Relaxed structures: P6/mmm TaB2(0001) on Fm-3m ThN(111)

4 cells of TaB2(0001) on 3 of ThN(111), with [2-1-10] along [1-21]; the film is strained by +2.5% and +2.5% in the plane and −1.5% along its normal. The learned potential PET-MAD placed the film on the substrate, for up to three pairs of terminations. DFT then relaxed up to 6 Å on each side of the interface, with the rest of the substrate held and the rest of the film rigid, and the same atoms of each slab alone.

The interface (32 B, 12 N, 16 Ta and 12 Th atoms), relaxed in r2SCAN+rVV10:
72
Lattice="0 6.3202 0 -5.4735 -3.1601 0 0 0 38.4" pbc="T T F"
N -3.655 -2.106 7.487
N -1.83 1.055 7.487
N -0.005 4.215 7.487
Th -3.652 0.002 8.252
Th -0.003 0.002 8.252
Th -1.827 3.162 8.252
N -1.825 -1.052 10.12
N -3.65 2.108 10.12
N -0.001 2.108 10.12
Th -3.651 -2.106 11.368
Th -1.827 1.054 11.368
Th -0.002 4.214 11.368
N -3.654 -0.001 12.824
N -0.004 0 12.824
N -1.821 3.155 12.805
Th -3.64 2.113 14.37
Th -0.014 2.109 14.37
Th -1.831 5.247 14.37
N -3.659 -2.107 15.844
N -1.83 1.041 15.842
N 0 4.214 15.844
Th -3.651 -0.008 17.26
Th -0.001 6.312 17.26
Th -1.825 3.148 17.483
B -2.756 -1.572 19.603
B -5.452 -0.021 19.602
B -2.76 1.538 19.606
B -0.904 1.538 19.603
B -3.685 3.138 19.603
B -0.906 4.749 19.605
B -3.656 -0.019 19.813
B -0.007 6.301 19.813
Ta -1.833 3.142 21.241
Ta -4.566 -1.6 21.375
Ta -1.832 -0.013 21.376
Ta -4.572 1.56 21.376
B -3.656 -0.017 22.938
B -2.743 1.568 22.906
B -0.922 1.569 22.906
B -3.65 3.141 22.906
B -0.015 3.14 22.906
B -2.74 4.716 22.906
B -0.924 4.717 22.905
B -0.009 6.301 22.938
Ta -4.57 -1.598 24.523
Ta -1.833 -0.018 24.523
Ta -4.57 1.562 24.523
Ta -1.833 3.142 24.523
B -3.658 -0.018 26.154
B -2.745 1.562 26.154
B -0.921 1.562 26.154
B -3.658 3.142 26.154
B -0.009 3.142 26.154
B -2.745 4.723 26.154
B -0.921 4.723 26.154
B -0.009 6.302 26.154
Ta -4.57 -1.6 27.768
Ta -1.833 -0.02 27.768
Ta -4.57 1.56 27.768
Ta -1.833 3.14 27.768
B -3.66 -0.019 29.442
B -2.747 1.56 29.441
B -0.924 1.561 29.442
B -3.66 3.142 29.442
B -0.01 3.14 29.441
B -2.747 4.721 29.441
B -0.924 4.721 29.442
B -0.01 6.301 29.441
Ta -4.571 -1.6 30.971
Ta -1.834 -0.02 30.971
Ta -4.571 1.56 30.971
Ta -1.834 3.14 30.971

The slab of Fm-3m ThN(111) alone (12 N and 12 Th atoms), relaxed in r2SCAN+rVV10:
24
Lattice="0 6.3202 0 -5.4735 -3.1601 0 0 0 23.04" pbc="T T F"
N -3.655 -2.106 6.677
N -1.83 1.055 6.677
N -0.005 4.215 6.677
Th -3.652 0.002 7.442
Th -0.003 0.002 7.442
Th -1.827 3.162 7.442
N -1.825 -1.052 9.311
N -3.65 2.108 9.311
N -0.001 2.108 9.311
Th -3.651 -2.106 10.559
Th -1.827 1.054 10.559
Th -0.002 4.214 10.559
N -3.653 0.002 12.012
N -0.004 0.002 12.012
N -1.829 3.162 12.012
Th -1.83 -1.05 13.558
Th -3.654 2.11 13.558
Th -0.005 2.11 13.558
N -3.65 -2.106 15.055
N -1.826 1.054 15.055
N -0.002 4.213 15.056
Th -3.656 0.004 16.423
Th -0.007 0.004 16.422
Th -1.831 3.164 16.423

The strained slab of P6/mmm TaB2(0001) alone (32 B and 16 Ta atoms), relaxed in r2SCAN+rVV10:
48
Lattice="0 6.3202 0 -5.4735 -3.1601 0 0 0 25.6" pbc="T T F"
B -3.666 -0.028 7.151
B -2.753 1.554 7.15
B -0.929 1.552 7.151
B -3.666 3.133 7.151
B -0.016 3.134 7.15
B -2.753 4.714 7.15
B -0.929 4.713 7.151
B -0.016 6.294 7.15
Ta -4.578 -1.607 8.783
Ta -1.841 -0.027 8.783
Ta -4.578 1.553 8.783
Ta -1.841 3.134 8.783
B -3.665 -0.026 10.361
B -2.754 1.553 10.361
B -0.928 1.554 10.361
B -3.665 3.134 10.361
B -0.017 3.133 10.361
B -2.754 4.713 10.361
B -0.928 4.715 10.361
B -0.017 6.293 10.361
Ta -4.578 -1.607 11.983
Ta -1.841 -0.027 11.983
Ta -4.578 1.553 11.983
Ta -1.841 3.134 11.983
B -3.666 -0.027 13.614
B -2.753 1.553 13.614
B -0.929 1.554 13.614
B -3.666 3.133 13.614
B -0.017 3.134 13.614
B -2.753 4.714 13.614
B -0.929 4.714 13.614
B -0.017 6.294 13.614
Ta -4.578 -1.609 15.228
Ta -1.841 -0.029 15.228
Ta -4.578 1.551 15.228
Ta -1.841 3.131 15.228
B -3.668 -0.028 16.902
B -2.754 1.551 16.901
B -0.931 1.552 16.902
B -3.668 3.133 16.902
B -0.018 3.131 16.901
B -2.754 4.712 16.901
B -0.931 4.713 16.902
B -0.018 6.292 16.901
Ta -4.578 -1.609 18.431
Ta -1.842 -0.029 18.431
Ta -4.578 1.551 18.431
Ta -1.842 3.131 18.431

The interface (32 B, 12 N, 16 Ta and 12 Th atoms), relaxed in r2SCAN+rVV10:
72
Lattice="0 6.3202 0 -5.4735 -3.1601 0 0 0 38.4" pbc="T T F"
N -3.655 -2.106 7.36
N -1.83 1.055 7.36
N -0.005 4.215 7.36
Th -3.652 0.002 8.125
Th -0.003 0.002 8.125
Th -1.827 3.162 8.125
N -1.825 -1.052 9.993
N -3.65 2.108 9.993
N -0.001 2.108 9.993
Th -3.651 -2.106 11.241
Th -1.827 1.054 11.241
Th -0.002 4.214 11.241
N -5.473 -3.14 12.686
N -3.636 -0.008 12.685
N -1.842 3.148 12.686
Th -5.472 -1.049 14.244
Th -3.652 2.102 14.244
Th -1.818 5.262 14.245
N -1.815 1.042 15.707
N -3.636 4.207 15.707
N -0.018 4.225 15.771
Th -3.701 0.026 17.144
Th -5.454 3.104 17.154
Th -1.766 3.167 17.153
Ta -0.022 4.227 19.945
Ta -2.711 -0.539 20.017
Ta -0.029 1.102 20.029
Ta -2.793 2.636 20.028
B -3.67 -2.091 21.512
B -4.579 -0.505 21.5
B -0.924 -0.518 21.506
B -3.675 1.061 21.5
B -1.847 1.066 21.512
B -4.589 2.642 21.503
B -0.932 2.655 21.502
B -1.837 4.221 21.506
Ta -2.75 -0.518 23.14
Ta -0.022 1.068 23.14
Ta -2.759 2.647 23.14
Ta -0.019 4.226 23.146
B -3.668 -2.094 24.761
B -4.58 -0.514 24.761
B -0.931 -0.514 24.761
B -3.668 1.066 24.761
B -1.844 1.066 24.761
B -4.58 2.646 24.761
B -0.931 2.646 24.761
B -1.844 4.226 24.761
Ta -2.756 -0.514 26.392
Ta -0.019 1.066 26.392
Ta -2.756 2.646 26.392
Ta -0.019 4.226 26.392
B -3.669 -2.095 28.004
B -4.582 -0.515 28.004
B -0.932 -0.515 28.004
B -3.669 1.065 28.004
B -1.845 1.065 28.004
B -4.582 2.645 28.004
B -0.932 2.645 28.004
B -1.845 4.225 28.004
Ta -2.756 -0.518 29.61
Ta -0.02 1.062 29.61
Ta -2.756 2.642 29.61
Ta -0.02 4.222 29.61
B -3.668 -2.096 31.206
B -4.581 -0.518 31.205
B -0.931 -0.516 31.206
B -3.668 1.064 31.206
B -1.844 1.062 31.205
B -4.581 2.643 31.205
B -0.931 2.645 31.206
B -1.844 4.223 31.205

The strained slab of P6/mmm TaB2(0001) alone (32 B and 16 Ta atoms), relaxed in r2SCAN+rVV10:
48
Lattice="0 6.3202 0 -5.4735 -3.1601 0 0 0 25.6" pbc="T T F"
Ta -2.741 -0.527 7.258
Ta -0.004 1.053 7.258
Ta -2.741 2.633 7.258
Ta -0.004 4.213 7.258
B -3.652 -2.105 8.713
B -4.566 -0.529 8.713
B -0.915 -0.525 8.713
B -3.652 1.055 8.713
B -1.83 1.051 8.713
B -4.566 2.631 8.713
B -0.915 2.635 8.713
B -1.83 4.212 8.713
Ta -2.741 -0.527 10.366
Ta -0.004 1.053 10.366
Ta -2.741 2.633 10.366
Ta -0.004 4.213 10.366
B -3.653 -2.107 11.987
B -4.565 -0.527 11.987
B -0.916 -0.527 11.987
B -3.653 1.053 11.987
B -1.828 1.053 11.987
B -4.565 2.633 11.987
B -0.916 2.633 11.987
B -1.828 4.213 11.987
Ta -2.741 -0.527 13.618
Ta -0.004 1.053 13.618
Ta -2.741 2.633 13.618
Ta -0.004 4.213 13.618
B -3.654 -2.108 15.23
B -4.566 -0.528 15.23
B -0.917 -0.527 15.23
B -3.654 1.053 15.23
B -1.83 1.052 15.23
B -4.566 2.632 15.23
B -0.917 2.633 15.23
B -1.83 4.212 15.23
Ta -2.741 -0.53 16.837
Ta -0.004 1.05 16.837
Ta -2.741 2.63 16.837
Ta -0.004 4.21 16.837
B -3.653 -2.108 18.432
B -4.566 -0.53 18.431
B -0.916 -0.528 18.432
B -1.829 1.05 18.431
B -3.653 1.052 18.432
B -4.566 2.63 18.431
B -0.916 2.632 18.432
B -1.829 4.21 18.431

The interface (32 B, 12 N, 16 Ta and 12 Th atoms), relaxed in r2SCAN+rVV10:
72
Lattice="0 6.3202 0 -5.4735 -3.1601 0 0 0 36" pbc="T T F"
Th -5.465 -1.054 6.553
Th -3.641 2.107 6.553
Th -1.816 5.267 6.553
N -5.469 1.051 7.913
N -1.82 1.051 7.913
N -3.644 4.212 7.913
Th -3.648 -0.003 9.399
Th -5.473 3.157 9.399
Th -1.823 3.157 9.399
N -5.471 -1.055 10.888
N -3.647 2.105 10.888
N -1.822 5.265 10.888
Th -3.645 4.21 12.335
Th -1.825 1.053 12.351
Th -0.001 4.212 12.351
N -3.648 -0.013 13.894
N -5.463 3.164 13.894
N -1.836 3.166 13.896
Th -3.648 2.088 15.354
Th -0.016 2.115 15.354
Th -1.809 5.273 15.354
N -3.651 -2.107 16.242
N -1.832 1.051 16.909
N -0.004 4.219 16.909
Ta -3.657 -2.104 18.237
Ta -0.889 -0.507 18.296
Ta -3.657 1.021 18.296
Ta -0.941 2.648 18.288
B -4.583 -0.523 19.792
B -2.728 -0.521 19.789
B -0.016 1.068 19.792
B -4.563 2.62 19.789
B -2.747 2.622 19.786
B -1.821 4.225 19.786
B -1.831 1.056 19.884
B -0.007 4.215 19.884
Ta -3.656 -2.104 21.432
Ta -0.917 -0.524 21.46
Ta -3.655 1.053 21.46
Ta -0.921 2.637 21.464
B -4.569 -0.524 23.068
B -2.744 -0.524 23.068
B -1.832 1.056 23.068
B -0.008 1.056 23.068
B -4.569 2.636 23.068
B -2.744 2.636 23.068
B -1.832 4.216 23.068
B -0.008 4.216 23.068
Ta -3.657 -2.104 24.699
Ta -0.92 -0.524 24.699
Ta -3.657 1.056 24.699
Ta -0.92 2.636 24.699
B -4.57 -0.525 26.311
B -2.746 -0.525 26.311
B -1.833 1.055 26.311
B -0.009 1.055 26.311
B -4.57 2.635 26.311
B -2.746 2.635 26.311
B -1.833 4.215 26.311
B -0.009 4.215 26.311
Ta -3.657 -2.108 27.918
Ta -0.921 -0.528 27.918
Ta -3.657 1.052 27.918
Ta -0.921 2.632 27.918
B -4.569 -0.526 29.513
B -2.745 -0.528 29.512
B -1.832 1.054 29.513
B -0.008 1.052 29.512
B -4.569 2.635 29.513
B -2.745 2.632 29.512
B -1.832 4.215 29.513
B -0.008 4.213 29.512

The slab of Fm-3m ThN(111) alone (12 N and 12 Th atoms), relaxed in r2SCAN+rVV10:
24
Lattice="0 6.3202 0 -5.4735 -3.1601 0 0 0 23.04" pbc="T T F"
Th -5.465 -1.054 6.678
Th -3.641 2.107 6.678
Th -1.816 5.267 6.678
N -5.469 1.051 8.038
N -1.82 1.051 8.038
N -3.644 4.212 8.038
Th -3.648 -0.003 9.525
Th -5.473 3.157 9.525
Th -1.823 3.157 9.525
N -5.471 -1.055 11.014
N -3.647 2.105 11.014
N -1.822 5.265 11.014
Th -1.824 1.052 12.494
Th -3.649 4.212 12.494
Th 0 4.212 12.494
N -3.651 0 13.789
N -0.002 0 13.789
N -1.826 3.16 13.789
Th -3.649 2.106 15.688
Th 0 2.106 15.688
Th -1.824 5.266 15.688
N -1.825 1.052 16.401
N -3.649 4.213 16.401
N 0 4.213 16.401
